Relaxed surfaces of Sc4In2O (I4/mmm)

Miller indices refer to the conventional cell with roughly a = 4.4 Å, c = 15.5 Å. A slab's termination, or an adsorbate's site, needn't be the most stable one. Unless it was free, the lattice is the bulk crystal's, which may come from another functional.

A (112) slab (16 In, 8 O and 32 Sc atoms), relaxed in r2SCAN:
56
Lattice="8.2309 0 0 0 12.2446 0 0 0 26.2663" pbc="T T F"
O 0.442 0 7.898
In 2.054 3.152 8.346
In 2.054 9.092 8.346
Sc 2.308 0 8.532
Sc 7.768 1.551 8.771
Sc 7.748 4.552 8.807
Sc 2.457 6.122 8.775
Sc 7.748 7.692 8.807
Sc 7.768 10.693 8.771
In 5.218 0 9.416
In 5.285 6.122 9.417
Sc 4.808 3.048 9.463
Sc 4.808 9.197 9.463
O 7.149 3.079 10.269
O 7.149 9.166 10.269
In 0.888 0 11.206
Sc 1.114 3.048 11.231
In 0.837 6.122 11.163
Sc 1.114 9.196 11.231
Sc 6.563 1.523 11.68
Sc 6.544 4.593 11.714
Sc 6.544 7.651 11.714
Sc 6.563 10.722 11.68
Sc 3.72 0 12.145
Sc 3.705 6.122 12.16
In 3.977 3.054 12.341
In 3.977 9.19 12.341
O 5.973 0 13.128
O 5.935 6.122 13.139
In 7.931 3.068 13.925
In 7.931 9.177 13.925
Sc 8.203 0 14.106
Sc 8.188 6.122 14.122
Sc 5.364 1.529 14.552
Sc 5.345 4.6 14.587
Sc 5.345 7.645 14.587
Sc 5.364 10.716 14.552
Sc 2.563 3.074 15.035
Sc 2.563 9.171 15.035
In 2.84 0 15.104
In 2.789 6.122 15.061
O 4.759 3.044 15.997
O 4.759 9.201 15.997
In 6.623 0 16.849
Sc 7.1 3.075 16.803
Sc 7.1 9.17 16.803
In 6.69 6.122 16.85
Sc 1.22 0 17.491
Sc 4.16 1.57 17.459
Sc 4.14 4.571 17.495
Sc 4.14 7.673 17.495
Sc 4.16 10.675 17.459
Sc 1.37 6.122 17.734
In 1.623 2.97 17.92
In 1.623 9.275 17.92
O 3.235 6.122 18.369

A (101) slab (16 In, 8 O and 32 Sc atoms), relaxed in r2SCAN:
56
Lattice="4.3291 0 0 0 15.8825 0 0 0 31.5608" pbc="T T F"
Sc 2.165 0.35 7.453
O 0 0.665 7.573
Sc 0 2.497 8.58
In 2.165 13.569 8.732
In 0 5.358 9.039
Sc 2.165 10.802 9.144
Sc 2.165 7.364 9.502
Sc 0 15.408 9.476
In 0 9.36 10.183
In 2.165 1.577 10.268
Sc 0 12.481 10.937
Sc 2.165 4.5 11.019
Sc 0 6.766 11.623
Sc 2.165 14.746 11.563
O 0 14.763 11.567
O 2.165 6.807 11.659
Sc 0 1.217 12.327
Sc 2.165 9.065 12.325
In 2.165 12.033 12.998
In 0 4.128 13.179
Sc 2.165 6.183 13.749
Sc 0 14.127 13.651
In 2.165 0.291 14.275
In 0 8.256 14.333
Sc 2.165 3.211 15.124
Sc 0 11.163 15.071
O 0 13.475 15.712
Sc 2.165 13.494 15.719
Sc 0 5.609 15.842
O 2.165 5.629 15.849
Sc 0 0.01 16.437
Sc 2.165 7.94 16.49
In 2.165 10.848 17.227
In 0 2.93 17.286
Sc 0 12.921 17.812
Sc 2.165 4.977 17.91
In 2.165 14.976 18.382
In 0 7.071 18.562
Sc 2.165 2.004 19.234
Sc 0 10.039 19.236
O 0 12.296 19.902
Sc 2.165 12.337 19.938
O 2.165 4.341 19.994
Sc 0 4.358 19.997
Sc 0 14.603 20.542
Sc 2.165 6.622 20.624
In 0 1.644 21.292
In 2.165 9.744 21.378
Sc 2.165 3.696 22.085
Sc 0 11.739 22.058
Sc 0 8.302 22.417
In 2.165 13.746 22.522
In 0 5.535 22.829
Sc 2.165 0.724 22.981
O 2.165 2.556 23.988
Sc 0 2.871 24.108

A (312) slab (32 In, 16 O and 64 Sc atoms), relaxed in r2SCAN:
112
Lattice="13.4237 0 0 -4.5093 15.8322 0 0 0 25.6802" pbc="T T F"
In 4.769 10.541 7.844
In 7.108 2.666 7.862
O 8.933 14.885 7.859
Sc 4.059 2.917 8.088
Sc 8.915 6.247 8.069
Sc 1.753 10.886 8.092
Sc 7.004 14.389 8.144
In 1.177 3.335 8.284
In -1.166 11.409 8.381
Sc -2.912 13.782 8.406
Sc -0.296 5.735 8.572
O 7.042 6.403 8.603
O 4.993 14.338 8.753
Sc 8.452 0.221 8.899
Sc 6.119 8.162 8.907
In 3.505 0.104 9.107
In 1.293 8.067 9.098
Sc 0.376 0.59 9.221
Sc 5.964 4.827 9.348
Sc -1.775 8.542 9.286
Sc 3.763 12.768 9.317
In 8.804 9.048 9.576
In 11.028 1.221 9.714
Sc 2.875 5.431 9.714
Sc 6.963 11.321 9.733
Sc 0.63 13.401 9.726
Sc 9.221 3.448 9.781
O 4.297 3.58 10.16
O 2.047 11.556 10.151
In 10.948 5.75 10.422
Sc 5.656 1.734 10.585
Sc 3.414 9.701 10.573
Sc 2.538 2.41 10.738
Sc 0.283 10.367 10.746
In 8.687 13.537 10.687
Sc -0.541 3.26 10.935
Sc 7.991 6.352 10.861
Sc -2.82 11.147 10.928
Sc 5.773 14.316 10.893
In 4.918 7.072 11.279
In 2.7 15.009 11.289
O 0.784 1.325 11.368
O -1.468 9.237 11.377
Sc -2.389 15.268 11.748
Sc -0.115 7.362 11.783
Sc 12.451 0.248 12.088
In 7.452 3.636 12.07
Sc 10.185 8.156 12.068
In 5.228 11.569 12.054
Sc 4.535 4.268 12.217
Sc 2.299 12.203 12.21
Sc 7.038 9.054 12.263
Sc 9.242 1.149 12.399
In 1.549 4.889 12.429
In -0.717 12.793 12.45
O 8.387 7.109 12.817
O 6.112 15.049 12.864
In 1.792 9.365 13.23
In 4.035 1.436 13.252
Sc 9.766 5.177 13.281
Sc 7.461 13.104 13.417
Sc 1.05 2.057 13.463
Sc -1.224 9.955 13.47
In 11.556 2.689 13.611
Sc 6.557 6.078 13.592
In 9.271 10.588 13.626
Sc 4.313 14.001 13.612
Sc 3.464 6.89 13.932
Sc 1.191 14.796 13.897
O 4.8 5.001 14.312
O 2.543 12.921 14.303
In -1.625 7.149 14.391
In -3.843 15.086 14.401
Sc 6.126 3.066 14.745
Sc 8.726 7.842 14.788
Sc 3.895 11.01 14.752
Sc 6.508 15.805 14.819
Sc 3.046 3.915 14.942
Sc 0.792 11.791 14.935
In 5.812 8.621 14.993
Sc -0.071 4.591 15.096
Sc -2.339 12.457 15.107
In 8.06 0.576 15.258
O 1.287 2.746 15.521
O -0.972 10.602 15.53
Sc 9.787 2.877 15.899
Sc 7.536 10.836 15.947
Sc 2.71 0.894 15.966
In 7.981 5.104 15.966
Sc 0.445 8.757 15.954
In 5.695 13.11 16.104
Sc -0.38 1.498 16.333
Sc 10.736 9.39 16.363
Sc 2.85 13.616 16.394
Sc 5.209 5.735 16.459
In 2.08 6.221 16.573
In -0.218 14.091 16.583
Sc 10.556 6.105 16.781
Sc 8.379 13.996 16.774
O 9.505 7.82 16.927
Sc 5.88 0.591 17.108
O 7.457 15.754 17.077
Sc 3.988 8.376 17.274
In 2.242 10.749 17.299
In 4.407 2.99 17.396
Sc 7.495 7.769 17.536
Sc 10.093 0.078 17.611
Sc 1.525 3.409 17.592
Sc -0.678 11.272 17.589
In 11.9 3.66 17.818
O 5.565 7.273 17.821
In 9.73 11.617 17.836

A (112) slab (8 In, 4 O and 16 Sc atoms), relaxed in r2SCAN with the first 11 atoms held:
28
Lattice="6.1223 0 0 0 8.2309 0 0 0 25.4639" pbc="T T F"
In 0 0.864 11.094
Sc 3.061 1.144 11.206
Sc 1.531 6.523 11.712
Sc 4.592 6.523 11.712
Sc 0 3.671 12.218
In 3.061 3.951 12.331
O 0 5.954 13.133
In 3.061 7.957 13.935
Sc 0 0.006 14.048
Sc 1.531 5.385 14.554
Sc 4.592 5.385 14.554
O 0 0.389 7.841
In 3.061 2.066 8.376
Sc 0 2.271 8.437
Sc 1.535 7.732 8.77
Sc 4.587 7.732 8.77
Sc 3.061 4.814 9.456
In 0 5.166 9.457
O 3.061 7.081 10.234
Sc 3.061 2.578 15.045
In 0 2.852 15.149
O 3.061 4.753 15.962
In 0 6.668 16.844
Sc 3.061 7.167 16.808
Sc 1.582 4.196 17.461
Sc 4.54 4.196 17.461
Sc 0 1.266 17.561
In 3.061 1.695 18.01

A (113) slab (16 In, 8 O and 32 Sc atoms), relaxed in r2SCAN:
56
Lattice="6.1223 0 0 3.0611 17.8283 0 0 0 24.4845" pbc="T T F"
Sc 1.468 6.192 7.345
Sc 4.654 6.192 7.345
In 6.122 8.759 7.351
Sc 6.122 3.438 7.512
In 3.061 3.639 7.47
Sc 3.061 9.049 7.832
O 3.061 14.954 8.515
O 6.122 5.342 8.754
Sc 6.122 11.042 9.325
Sc 4.615 13.936 9.292
Sc 7.629 13.936 9.292
Sc 3.061 16.709 9.352
In 3.061 11.39 9.498
In 6.122 16.607 9.557
Sc 3.061 1.673 9.872
In 3.061 7.017 9.911
Sc 1.534 4.463 10.007
Sc 4.588 4.463 10.007
In 6.122 1.822 10.06
Sc 6.122 7.264 10.067
O 6.122 13.054 10.643
O 3.061 3.578 11.27
Sc 3.061 9.335 11.823
Sc 4.584 12.182 11.921
Sc 7.661 12.182 11.921
In 6.122 9.573 12.019
In 3.061 14.846 11.964
Sc 6.122 14.904 11.982
Sc 6.122 0.012 12.503
In 3.061 0.07 12.521
In 6.122 5.343 12.465
Sc 1.539 2.734 12.564
Sc 4.584 2.734 12.564
Sc 3.061 5.581 12.661
O 3.061 11.339 13.215
O 6.122 1.862 13.841
Sc 6.122 7.652 14.418
In 6.122 13.094 14.424
Sc 4.588 10.453 14.478
Sc 7.656 10.453 14.478
In 3.061 7.9 14.573
Sc 3.061 13.243 14.613
In 3.061 16.137 14.928
In 3.061 3.526 14.987
Sc 6.122 16.036 15.133
Sc 1.507 0.98 15.193
Sc 4.615 0.98 15.193
Sc 6.122 3.874 15.16
O 6.122 9.575 15.731
O 6.122 17.791 15.969
Sc 3.061 5.867 16.652
In 3.061 11.277 17.015
Sc 6.122 11.479 16.973
In 6.122 6.158 17.134
Sc 4.654 8.724 17.139
Sc 7.59 8.724 17.139

A (113) slab (24 In, 12 O and 48 Sc atoms), relaxed in r2SCAN:
84
Lattice="6.1223 0 0 3.0611 17.8283 0 0 0 29.7321" pbc="T T F"
In 6.122 8.43 7.424
Sc 1.464 5.865 7.541
Sc 4.659 5.865 7.541
In 3.061 3.317 7.799
Sc 6.122 3.104 7.854
Sc 3.061 8.768 7.933
O 3.061 15.014 8.158
Sc 4.599 13.976 8.891
Sc 7.645 13.976 8.891
O 6.122 5.085 8.991
In 6.122 16.585 8.96
Sc 6.122 10.946 9.104
Sc 3.061 16.729 9.136
In 3.061 11.383 9.157
In 3.061 6.815 10.073
Sc 6.122 7.075 10.206
O 6.122 13.108 10.233
Sc 3.061 1.365 10.278
Sc 1.542 4.258 10.279
Sc 4.58 4.258 10.279
In 6.122 1.627 10.464
In 3.061 14.922 11.521
O 3.061 3.45 11.597
Sc 3.061 9.431 11.626
Sc 4.585 12.325 11.58
Sc 7.66 12.325 11.58
Sc 6.122 15.151 11.576
In 6.122 9.676 11.822
In 6.122 5.268 12.702
Sc 1.533 2.635 12.891
Sc 4.589 2.635 12.891
Sc 3.061 5.511 12.871
O 3.061 11.509 12.902
Sc 3.061 17.562 12.911
In 3.061 0.002 13.062
In 6.122 13.342 14.021
O 6.122 1.842 14.198
Sc 4.592 10.725 14.223
Sc 7.652 10.725 14.223
Sc 3.061 13.608 14.228
Sc 6.122 7.839 14.266
In 3.061 8.097 14.411
In 3.061 3.665 15.321
Sc 1.53 1.038 15.509
Sc 4.592 1.038 15.509
Sc 6.122 3.923 15.466
O 6.122 9.921 15.535
Sc 6.122 15.983 15.504
In 3.061 16.249 15.711
In 3.061 11.76 16.67
O 3.061 0.254 16.83
Sc 4.589 9.128 16.841
Sc 7.655 9.128 16.841
Sc 6.122 12.028 16.821
Sc 3.061 6.252 16.861
In 6.122 6.494 17.03
In 6.122 2.086 17.91
Sc 3.061 2.331 18.106
O 3.061 8.312 18.135
Sc 3.061 14.44 18.156
In 6.122 14.669 18.212
Sc 4.599 17.266 18.152
Sc 7.646 17.266 18.152
In 6.122 10.136 19.269
Sc 6.122 4.688 19.526
Sc 1.542 7.504 19.454
Sc 4.58 7.504 19.454
Sc 3.061 10.398 19.454
O 3.061 16.483 19.5
In 3.061 4.947 19.66
In 3.061 0.38 20.575
Sc 6.122 0.816 20.628
Sc 6.122 12.862 20.596
O 6.122 6.678 20.741
In 3.061 13.006 20.772
Sc 4.584 15.615 20.841
Sc 7.661 15.615 20.841
O 6.122 14.577 21.574
Sc 3.061 2.995 21.799
In 3.061 8.446 21.933
Sc 6.122 8.659 21.878
Sc 1.464 5.898 22.192
Sc 4.659 5.898 22.192
In 6.122 3.332 22.308

A (101) slab (8 In, 4 O and 16 Sc atoms), relaxed in r2SCAN with the first 11 atoms held:
28
Lattice="4.3291 0 0 -2.1646 7.9412 0 0 0 30.8904" pbc="T T F"
Sc 0 1.186 12.286
In 0 4.096 13.11
Sc 2.165 6.171 13.698
In 2.165 0.306 14.286
Sc 2.165 3.215 15.11
Sc 0 5.581 15.78
O 2.165 5.581 15.78
Sc 0 0.006 16.451
In 0 2.916 17.275
Sc 2.165 4.991 17.863
In 0 7.067 18.451
Sc 2.165 0.262 7.467
O 0 0.57 7.583
Sc 0 2.436 8.558
In 0 5.422 8.818
Sc 2.165 7.357 9.48
In 2.165 1.512 10.244
Sc 2.165 4.47 10.933
Sc 0 6.755 11.592
O 2.165 6.778 11.604
Sc 2.165 2.073 19.248
O 2.165 4.348 19.955
Sc 0 4.386 19.963
Sc 2.165 6.663 20.586
In 0 1.767 21.386
Sc 2.165 3.738 22.097
Sc 2.165 0.433 22.625
In 0 5.608 22.658

A (213) slab (24 In, 12 O and 48 Sc atoms), relaxed in r2SCAN with the first 34 atoms held:
84
Lattice="9.6802 0 0 -1.936 16.3476 0 0 0 25.8205" pbc="T T F"
Sc 0 1.72 11.101
Sc 7.744 4.362 11.132
Sc 0.968 7.251 11.069
Sc -0.968 9.893 11.101
Sc 6.776 12.536 11.132
Sc 0 15.424 11.069
In 3.872 7.877 11.867
In 2.904 16.051 11.867
Sc 2.904 2.064 12.005
O 7.744 2.064 12.005
Sc 1.936 10.237 12.005
O 6.776 10.237 12.005
In 0.968 4.424 12.144
In 0 12.598 12.144
Sc 5.808 2.407 12.91
Sc 3.872 5.05 12.941
Sc 6.776 7.938 12.879
Sc 4.84 10.581 12.91
Sc 2.904 13.224 12.941
Sc 5.808 16.112 12.879
In 0.968 0.391 13.677
In 0 8.565 13.677
O 3.872 2.751 13.815
Sc 8.712 2.751 13.815
O 2.904 10.925 13.815
Sc 7.744 10.925 13.815
In 6.776 5.112 13.954
In 5.808 13.286 13.954
Sc 3.872 0.453 14.689
Sc 1.936 3.095 14.72
Sc 2.904 8.626 14.689
Sc 0.968 11.269 14.72
Sc 0 5.738 14.751
Sc -0.968 13.912 14.751
Sc 6.617 8.433 7.514
Sc 8.854 5.779 7.928
In 1.009 14.709 8.248
In 1.965 6.51 8.266
Sc 0.064 8.792 8.315
Sc -1.595 13.712 8.308
Sc 0.958 0.647 8.387
In 7.76 10.931 8.441
In 8.866 3.016 8.594
O 4.928 8.495 8.565
O 5.733 0.347 8.767
Sc 3.887 0.996 9.172
Sc 2.968 9.139 9.152
Sc 3.861 14.806 9.324
Sc 1.985 3.696 9.38
Sc 1.013 11.873 9.394
Sc 4.769 6.541 9.466
Sc 6.839 1.381 10.06
In 7.735 7.217 10.107
In 6.762 15.395 10.124
O 1.95 1.333 10.173
O 0.994 9.493 10.158
Sc 5.793 9.56 10.21
In 4.847 3.675 10.322
In 3.865 11.875 10.3
In 6.783 1.114 15.521
In 5.802 9.314 15.499
Sc 4.855 3.428 15.61
O -0.982 11.655 15.647
O -0.026 3.495 15.663
In 2.913 5.771 15.714
In 1.95 13.941 15.697
Sc 3.809 11.607 15.761
Sc -0.045 1.116 16.427
Sc 5.879 6.448 16.354
Sc -1.017 9.293 16.44
Sc 4.851 14.531 16.497
Sc 6.761 11.993 16.649
Sc 7.681 3.85 16.669
O 4.915 12.642 17.054
In 1.782 9.973 17.227
O 5.72 4.494 17.256
In 2.888 2.058 17.379
Sc 0.01 12.342 17.433
Sc 0.904 4.197 17.505
Sc 0.627 15.625 17.513
In 8.683 6.479 17.555
In 7.703 14.627 17.572
Sc 1.794 7.21 17.892
Sc 4.031 4.556 18.306

A (103) slab (16 In, 8 O and 32 Sc atoms), relaxed in r2SCAN with the first 20 atoms held:
56
Lattice="4.3291 0 0 0 20.0545 0 0 0 28.0948" pbc="T T F"
Sc 2.165 9.098 12.341
Sc 0 19.125 12.341
Sc 2.165 5.822 12.398
Sc 0 15.849 12.398
Sc 2.165 2.546 12.455
Sc 0 12.573 12.455
In 0 7.466 13.795
In 2.165 17.493 13.795
Sc 0 4.42 14.047
O 2.165 4.42 14.047
O 0 14.447 14.047
Sc 2.165 14.447 14.047
In 0 1.375 14.3
In 2.165 11.402 14.3
Sc 2.165 6.294 15.64
Sc 0 16.321 15.64
Sc 2.165 3.018 15.697
Sc 0 13.046 15.697
Sc 0 9.77 15.753
Sc 2.165 19.797 15.753
Sc 2.165 0.365 7.463
O 0 0.477 7.71
In 2.165 17.268 7.7
In 0 6.373 7.782
Sc 2.165 8.311 8.962
Sc 0 18.77 9.018
Sc 0 1.889 9.238
Sc 2.165 4.965 9.219
Sc 0 15.62 9.234
Sc 2.165 11.721 9.943
In 0 10.007 10.336
In 2.165 0.274 10.554
Sc 0 7.102 10.693
O 2.165 7.118 10.717
Sc 2.165 17.339 10.74
O 0 17.344 10.767
In 2.165 14.346 10.96
In 0 4.146 11.112
In 2.165 14.721 16.983
In 0 4.522 17.135
O 2.165 1.523 17.328
Sc 0 1.529 17.355
O 0 11.75 17.378
Sc 2.165 11.765 17.402
In 0 18.594 17.54
In 2.165 8.861 17.759
Sc 0 7.147 18.152
Sc 2.165 3.247 18.861
Sc 0 13.903 18.876
Sc 2.165 16.979 18.857
Sc 2.165 0.097 19.077
Sc 0 10.556 19.132
In 2.165 12.495 20.313
In 0 1.6 20.395
O 2.165 18.39 20.385
Sc 0 18.503 20.632

A (312) slab (16 In, 8 O and 32 Sc atoms), relaxed in r2SCAN with the first 22 atoms held:
56
Lattice="8.2309 0 0 3.6771 12.9103 0 0 0 25.2997" pbc="T T F"
Sc 8.237 5.809 10.579
Sc 6.523 3.027 10.819
Sc 4.246 9.482 10.819
Sc 4.81 0.245 11.059
In 2.813 6.799 11.112
O 7.092 1.05 11.493
Sc 1.144 1.855 11.926
In 6.818 8.212 11.873
Sc 5.385 5.529 12.166
Sc 11.339 11.984 12.166
Sc 9.625 9.202 12.406
In 3.951 2.845 12.46
O 3.677 10.007 12.84
In 7.957 4.258 13.221
Sc 5.96 10.812 13.274
Sc 6.523 1.575 13.514
Sc 4.246 8.03 13.514
Sc 2.533 5.248 13.754
In 8.767 11.802 13.807
O 4.816 6.054 14.188
In 0.864 0.305 14.568
Sc 7.098 6.859 14.621
O 4.407 12.748 7.823
In 7.792 7.296 7.86
Sc 6.511 4.542 8.149
Sc 4.418 10.77 8.085
Sc 2.307 0.951 8.332
In 5.078 1.924 8.485
Sc 10.426 8.225 8.746
O 4.153 8.771 8.673
In 9.065 3.296 9.225
Sc 7.671 0.544 9.309
Sc 5.304 7.103 9.257
Sc 7.421 9.809 9.555
Sc 3.714 4.275 9.719
In 10.036 10.909 9.744
O 5.927 5.069 10.132
In 5.73 12.064 10.61
Sc 5.348 4.047 14.885
Sc 3.095 10.552 14.851
Sc 3.795 1.222 15.125
In 9.935 7.923 15.199
O 5.97 2.011 15.555
Sc 8.154 2.857 15.946
In 5.5 9.088 16.005
Sc 8.185 10.153 16.092
Sc 4.192 6.532 16.284
Sc 6.704 0.008 16.429
In 2.854 3.758 16.489
Sc 5.319 11.822 16.899
Sc 9.36 5.946 17.185
O 3.374 11.423 17.183
In 6.651 5.143 17.283
Sc 5.395 2.496 17.572
Sc 2.816 9.595 17.627
In 7.975 12.551 17.906

A (114) slab (20 In, 10 O and 40 Sc atoms), relaxed in r2SCAN:
70
Lattice="6.1223 0 0 0 19.5817 0 0 0 26.8442" pbc="T T F"
O 0 0.199 8.047
Sc 0 6.239 8.401
In 3.061 6.445 8.387
Sc 1.469 9.004 8.484
Sc 4.654 9.004 8.484
Sc 3.061 15.872 8.554
In 0 16.016 8.567
Sc 1.55 18.658 8.629
Sc 4.573 18.658 8.629
In 0 11.585 8.739
In 3.061 1.671 9.083
Sc 0 1.788 9.215
Sc 3.061 11.774 9.29
O 0 8.039 9.813
O 3.061 17.651 9.923
Sc 3.061 4.18 10.575
In 0 4.401 10.768
Sc 0 13.814 10.77
Sc 1.539 7.032 10.975
Sc 4.584 7.032 10.975
In 3.061 14.117 10.996
In 3.061 9.578 11.144
Sc 1.508 16.703 11.14
Sc 4.614 16.703 11.14
Sc 0 9.831 11.296
In 0 19.257 11.361
Sc 3.061 19.446 11.449
O 3.061 6.042 12.158
O 0 15.71 12.344
Sc 0 2.215 12.917
In 3.061 2.431 13.139
Sc 3.061 11.888 13.107
Sc 1.529 5.06 13.322
Sc 4.593 5.06 13.322
In 0 12.104 13.323
In 0 7.698 13.521
Sc 1.529 14.742 13.522
Sc 4.593 14.742 13.522
Sc 3.061 7.913 13.737
In 3.061 17.37 13.705
Sc 0 17.587 13.927
O 0 4.092 14.5
O 3.061 13.76 14.686
Sc 3.061 0.355 15.395
In 0 0.545 15.483
Sc 0 9.971 15.548
Sc 1.508 3.099 15.704
Sc 4.614 3.099 15.704
In 3.061 10.224 15.7
In 3.061 5.685 15.849
Sc 1.539 12.77 15.869
Sc 4.584 12.77 15.869
Sc 0 5.988 16.074
In 0 15.401 16.076
Sc 3.061 15.621 16.269
O 3.061 2.15 16.922
O 0 11.763 17.031
Sc 3.061 8.028 17.554
Sc 0 18.014 17.629
In 3.061 18.13 17.762
In 0 8.216 18.106
Sc 1.55 1.144 18.215
Sc 4.573 1.144 18.215
In 0 3.785 18.277
Sc 3.061 3.93 18.29
Sc 1.469 10.798 18.36
Sc 4.654 10.798 18.36
Sc 0 13.563 18.443
In 3.061 13.357 18.457
O 0 0.021 18.798

A (314) slab (16 In, 8 O and 32 Sc atoms), relaxed in r2SCAN with the first 21 atoms held:
56
Lattice="8.2309 0 0 2.2769 13.4992 0 0 0 25.108" pbc="T T F"
O 8.231 11.107 10.755
Sc 4.81 7.519 11.214
In 3.951 0.722 11.316
Sc 6.523 2.371 11.4
Sc 7.662 9.12 11.4
In 0.864 4.019 11.483
Sc 2.283 10.722 11.585
O 7.092 7.134 12.044
Sc 3.671 3.546 12.503
In 5.09 10.248 12.605
Sc 6.523 5.147 12.688
Sc 7.662 11.897 12.688
In 7.957 0.046 12.772
Sc 1.144 6.749 12.874
O 5.954 3.161 13.333
Sc 4.81 13.072 13.792
In 3.951 6.275 13.894
Sc 5.385 1.174 13.977
Sc 6.523 7.924 13.977
In 9.095 9.573 14.06
Sc 8.237 2.776 14.162
Sc 7.565 0.817 7.532
Sc 8.872 7.386 7.565
In 2.145 2.069 7.724
In 6.813 13.045 7.722
Sc 3.567 9.272 8.225
O 8.724 5.533 8.323
Sc 7.892 3.581 8.628
Sc 5.001 2.212 8.729
In 6.374 8.597 8.681
Sc 8.733 10.402 8.727
In 3.063 12.07 8.833
Sc 2.351 5.103 9.277
O 7.135 1.643 9.469
In 5.206 4.765 10.007
Sc 5.851 11.406 10.015
Sc 7.687 6.315 10.116
Sc 8.76 13.114 10.086
In 1.978 8.013 10.22
Sc 1.043 1.198 10.372
O 7.027 12.619 14.632
Sc 3.527 9.067 14.756
In 2.871 2.304 15.156
In 7.889 5.517 15.388
Sc 9.258 12.246 15.41
Sc 5.365 3.974 15.459
Sc 6.482 10.531 15.489
Sc 2.558 5.123 16.135
O 6.659 8.573 16.21
Sc 8.598 8.088 16.367
In 3.927 11.528 16.449
Sc 5.311 6.994 16.64
Sc 6.467 13.362 16.564
Sc 1.011 0.778 16.651
In 6.554 1.552 16.657
O 4.415 5.222 16.821
